Relaxed structures: β-Al1.5In0.5O3/β-Al0.25In0.5Ga1.25O3 on β-Ga2O3(010)

Each layer is strained to the substrate's lattice, and an alloy is one ordered cell. In a superlattice, the layers' middles were held while the interfaces relaxed.

A superlattice of the two layers (Al24Ga18In14O84), relaxed in r2SCAN:
140
Lattice="5.809 0 0 -2.9251 11.8998 0 0 0 21.764" pbc="T T T"
Ga 4.341 1.042 0.007
O 0.195 1.82 0.03
O 2.674 1.882 0.017
In 2.923 4.028 0.027
In -0.063 7.891 0.021
Al -1.448 10.915 0.002
O -1.452 11.828 1.531
O 4.324 0.108 1.593
Al 1.31 1.759 1.585
O 1.473 3.698 1.599
O 4.276 3.867 1.593
Ga 0 4.795 1.58
Ga 2.877 7.081 1.578
O -1.409 8.017 1.59
O 1.39 8.155 1.587
Ga 1.624 10.141 1.57
Ga 4.351 1.057 3.169
O 0.209 1.825 3.163
O 2.673 1.865 3.158
In 2.938 4.002 3.171
O 0.053 5.753 3.168
O 2.822 6.122 3.162
In -0.077 7.894 3.171
O 0.185 10.031 3.172
O 2.759 10.057 3.165
Ga -1.433 10.936 3.154
O 4.34 0.115 4.749
Al 1.305 1.785 4.749
O 1.483 3.7 4.749
O 4.283 3.84 4.749
Ga 0 4.782 4.749
Ga 2.872 7.082 4.749
O -1.412 8.013 4.749
O 1.377 8.135 4.749
Ga 1.595 10.135 4.749
O -1.459 11.873 4.749
Ga 4.351 1.062 6.332
O 0.203 1.846 6.332
O 2.676 1.874 6.332
In 2.944 4.003 6.332
O 0.05 5.745 6.332
O 2.825 6.119 6.332
In -0.081 7.885 6.332
O 0.179 10.027 6.332
O 2.751 10.049 6.332
Ga -1.443 10.927 6.332
O 4.335 0.116 7.911
Al 1.299 1.781 7.908
O 1.478 3.698 7.91
O 4.285 3.847 7.911
Ga 0 4.793 7.93
Ga 2.878 7.082 7.908
O -1.404 8.007 7.916
O 1.384 8.132 7.905
Ga 1.593 10.138 7.912
O -1.452 11.872 7.913
Ga 4.348 1.048 9.499
O 0.206 1.816 9.489
O 2.674 1.868 9.504
In 2.935 3.997 9.488
O 0.067 5.714 9.546
O 2.826 6.115 9.482
In -0.06 7.87 9.482
O 0.19 10.025 9.485
O 2.753 10.067 9.489
Ga -1.431 10.925 9.498
O 4.311 3.93 11.038
O -1.405 8.027 11.047
O 1.403 8.151 11.049
O 4.328 0.133 11.099
Al 1.305 1.757 11.065
O 1.427 3.709 11.052
Al 0.008 4.77 11.058
Ga 2.89 7.077 11.06
Ga 1.61 10.151 11.075
O -1.446 11.825 11.11
Al 4.347 1.036 12.619
O 0.156 1.781 12.601
O 2.732 1.866 12.598
In 2.935 4.015 12.591
O 0.07 5.683 12.588
In -0.045 7.859 12.601
Al -1.444 10.896 12.624
O 2.807 6.155 12.661
O 0.144 10.034 12.667
O 2.763 10.12 12.659
O 4.323 0.114 14.13
Al 1.304 1.742 14.136
O 1.416 3.701 14.128
O 4.316 3.932 14.134
Al 0.007 4.779 14.128
Al 2.876 7.122 14.147
O -1.423 7.943 14.133
O 1.468 8.192 14.131
Al 1.565 10.168 14.144
O -1.433 11.809 14.141
Al 4.338 1.009 15.659
O 0.153 1.749 15.659
O 2.728 1.858 15.659
In 2.916 4.031 15.659
O 0.086 5.696 15.659
O 2.798 6.204 15.659
In -0.032 7.869 15.659
O 0.156 10.042 15.659
O 2.731 10.15 15.659
Al -1.454 10.89 15.659
O 4.317 0.108 17.185
Al 1.305 1.728 17.185
O 1.409 3.698 17.185
O 4.307 3.95 17.185
Al 0.005 4.781 17.185
Al 2.879 7.119 17.185
O -1.423 7.95 17.185
O 1.475 8.202 17.185
Al 1.579 10.171 17.185
O -1.433 11.792 17.185
Al 4.341 1.023 18.7
O 0.154 1.765 18.712
O 2.73 1.866 18.716
In 2.921 4.037 18.719
O 0.075 5.694 18.712
O 2.794 6.204 18.709
In -0.037 7.866 18.717
O 0.151 10.037 18.707
O 2.733 10.139 18.707
Al -1.457 10.893 18.716
O 4.323 0.086 20.196
Al 1.311 1.75 20.237
O 1.417 3.714 20.243
Al 0.001 4.779 20.238
Al 2.87 7.121 20.232
O -1.433 7.95 20.241
Al 1.57 10.157 20.227
O -1.442 11.814 20.237
O 4.311 3.929 20.255
O 1.463 8.196 20.251
O 0.067 5.731 21.742
O 2.808 6.165 21.732
O 0.138 10.049 21.721
O 2.759 10.132 21.733
